Relaxed point defects in Ti3O6N8B8 (P21)

Each is one defect in a periodic cell, named by the atoms that it adds and removes. Nearby atoms may have rearranged, and its site needn't be the most stable one. Unless it was free, the lattice is the bulk crystal's, which may come from another functional.

One N vacancy (B64N63O48Ti24, net moment 1 μB), relaxed in r2SCAN:
199
Lattice="0 -9.9356 0 8.7089 -4.9678 -0.1438 -0.4117 0 23.4464" pbc="T T T"
Ti 5.569 -11.292 0.286
Ti 5.568 -6.327 0.306
Ti 1.234 -6.312 0.395
Ti 1.221 -1.341 0.367
O 6.602 -9.676 0.663
O 4.568 -7.95 0.704
O 6.587 -4.698 0.686
O 4.559 -2.979 0.71
O 2.247 -9.657 0.751
O 0.219 -7.936 0.804
O 2.242 -4.684 0.756
O 0.204 -2.961 0.773
O 6.618 -12.193 1.907
O 4.577 -10.403 1.941
O 6.627 -7.212 1.913
O 0.219 -5.415 2.025
O 4.568 -5.427 2.015
O 2.266 -2.238 1.991
O 0.226 -0.44 2.02
O 2.281 -7.203 2.075
Ti 5.622 -8.819 2.416
Ti 5.595 -3.837 2.438
Ti 1.263 -8.773 2.523
Ti 1.243 -3.823 2.509
Ti 7.788 -11.294 2.915
Ti 7.795 -6.302 2.916
Ti 3.435 -11.278 2.999
Ti 3.465 -6.301 3.134
O 6.725 -9.878 3.506
O 4.561 -7.85 3.502
O 6.722 -4.852 3.496
O 4.532 -2.786 3.542
O 2.356 -9.844 3.582
O 0.168 -7.768 3.629
O 2.321 -4.819 3.58
O 0.165 -2.77 3.611
B 4.639 -6.12 6.095
N 5.329 -7.347 6.33
N 7.525 -6.117 6.299
N 5.322 -4.88 6.283
B 6.788 -4.872 6.316
N 7.516 -13.567 6.42
N 7.501 -11.086 6.41
B 6.774 -9.834 6.414
B 4.607 -8.585 6.42
N 7.515 -8.6 6.429
B 6.789 -7.357 6.363
B 4.605 -3.644 6.431
N 5.329 -12.335 6.516
B 6.774 -12.334 6.453
N 3.158 -11.085 6.488
B 4.608 -11.085 6.504
N 0.991 -9.83 6.526
B 2.434 -9.809 6.497
N 5.325 -9.834 6.463
B 0.26 -8.591 6.535
N 3.16 -8.523 6.517
B 2.431 -7.269 6.546
B 2.424 -4.955 6.529
N 0.988 -4.895 6.54
N 3.159 -3.706 6.539
B 0.258 -3.635 6.55
B 2.433 -2.421 6.546
B 0.27 -1.148 6.524
N 0.996 -7.332 6.568
B 0.232 -6.116 6.561
N 0.993 -2.397 6.581
B 7.632 -13.586 9.86
B 5.455 -12.344 9.898
N 6.903 -12.344 9.872
B 3.278 -11.102 9.936
N 4.726 -11.102 9.91
B 7.632 -11.102 9.865
N 2.549 -9.86 9.945
B 5.455 -9.86 9.898
N 6.903 -9.86 9.873
B 3.278 -8.618 9.935
N 4.726 -8.618 9.906
B 7.632 -8.618 9.861
N 2.549 -7.376 9.949
B 5.455 -7.376 9.892
N 6.903 -7.376 9.865
B 3.278 -6.134 9.936
N 4.726 -6.134 9.903
B 7.632 -6.134 9.858
B 5.455 -4.893 9.893
N 6.903 -4.892 9.866
B 3.278 -3.65 9.937
N 4.726 -3.651 9.908
N 2.549 -2.408 9.946
B 1.101 -9.86 9.97
N 0.371 -8.618 9.982
B 1.101 -7.376 9.975
N 0.371 -6.134 9.984
B 1.101 -4.892 9.976
N 2.549 -4.892 9.95
N 0.371 -3.65 9.983
B 1.101 -2.408 9.971
N 0.371 -1.166 9.978
N 7.782 -13.613 13.304
N 5.605 -12.371 13.34
B 7.053 -12.371 13.319
N 7.782 -11.129 13.304
N 5.605 -9.887 13.341
B 7.053 -9.888 13.319
N 7.782 -8.646 13.304
N 5.605 -7.404 13.34
B 7.053 -7.404 13.319
N 7.782 -6.162 13.303
N 5.605 -4.92 13.341
B 7.053 -4.92 13.319
N 3.428 -11.129 13.376
B 4.876 -11.13 13.355
N 1.25 -9.887 13.413
B 2.699 -9.888 13.391
B 0.521 -8.646 13.425
N 3.428 -8.646 13.376
B 4.876 -8.646 13.353
N 1.25 -7.404 13.412
B 2.699 -7.404 13.391
B 0.521 -6.162 13.428
N 3.428 -6.162 13.375
B 4.876 -6.162 13.355
N 1.25 -4.92 13.413
B 2.699 -4.92 13.391
B 0.521 -3.678 13.426
N 3.428 -3.678 13.377
B 4.876 -3.678 13.354
N 1.25 -2.436 13.412
B 2.699 -2.436 13.391
B 0.521 -1.194 13.427
B 7.903 -11.151 16.744
N 7.171 -9.91 16.749
B 7.903 -6.184 16.744
N 7.171 -4.942 16.749
B 7.898 -13.636 16.766
B 5.728 -12.389 16.804
N 7.175 -12.394 16.752
B 3.549 -11.151 16.815
N 4.996 -11.153 16.771
N 2.817 -9.91 16.82
B 5.726 -9.915 16.79
B 3.544 -8.668 16.838
B 7.898 -8.668 16.766
N 2.82 -7.426 16.826
B 5.728 -7.422 16.804
N 7.175 -7.426 16.752
N 0.641 -6.185 16.845
B 3.549 -6.184 16.817
N 4.996 -6.185 16.773
N 2.817 -4.942 16.822
B 5.726 -4.947 16.791
B 3.544 -3.7 16.838
N 2.82 -2.458 16.824
N 0.641 -1.217 16.844
B 1.371 -9.915 16.863
N 0.642 -8.669 16.94
N 4.997 -8.669 16.865
B 1.374 -7.422 16.877
B 1.371 -4.947 16.863
N 0.642 -3.701 16.938
N 4.997 -3.701 16.867
B 1.374 -2.454 16.876
O 8.348 -5.283 19.735
O 6.199 -12.321 19.773
O 4.005 -10.252 19.802
O 6.184 -7.352 19.77
O 1.829 -7.346 19.848
O 4.006 -5.286 19.811
O 1.833 -2.382 19.838
O -0.346 -5.286 19.879
Ti 5.106 -8.804 20.319
Ti 5.109 -3.832 20.318
Ti 0.746 -8.801 20.387
Ti 0.75 -3.831 20.387
Ti 7.301 -11.288 20.837
Ti 7.284 -6.315 20.836
Ti 2.937 -11.284 20.901
Ti 2.937 -6.315 20.908
O 6.275 -9.699 21.334
O 8.327 -7.906 21.299
O 6.265 -4.725 21.345
O 1.911 -9.695 21.403
O 3.973 -7.908 21.371
O 1.914 -4.724 21.407
O 3.976 -2.938 21.371
O -0.374 -7.912 21.457
O 6.313 -12.153 22.586
O 3.98 -10.428 22.615
O 6.3 -7.176 22.588
O 3.974 -5.458 22.636
O 1.955 -7.176 22.676
O -0.362 -5.462 22.706
O 1.95 -2.206 22.655
O -0.378 -0.483 22.698
Ti 7.329 -13.769 22.987
Ti 2.972 -8.801 23.039
Ti 7.333 -8.805 22.963
Ti 2.967 -3.835 23.039
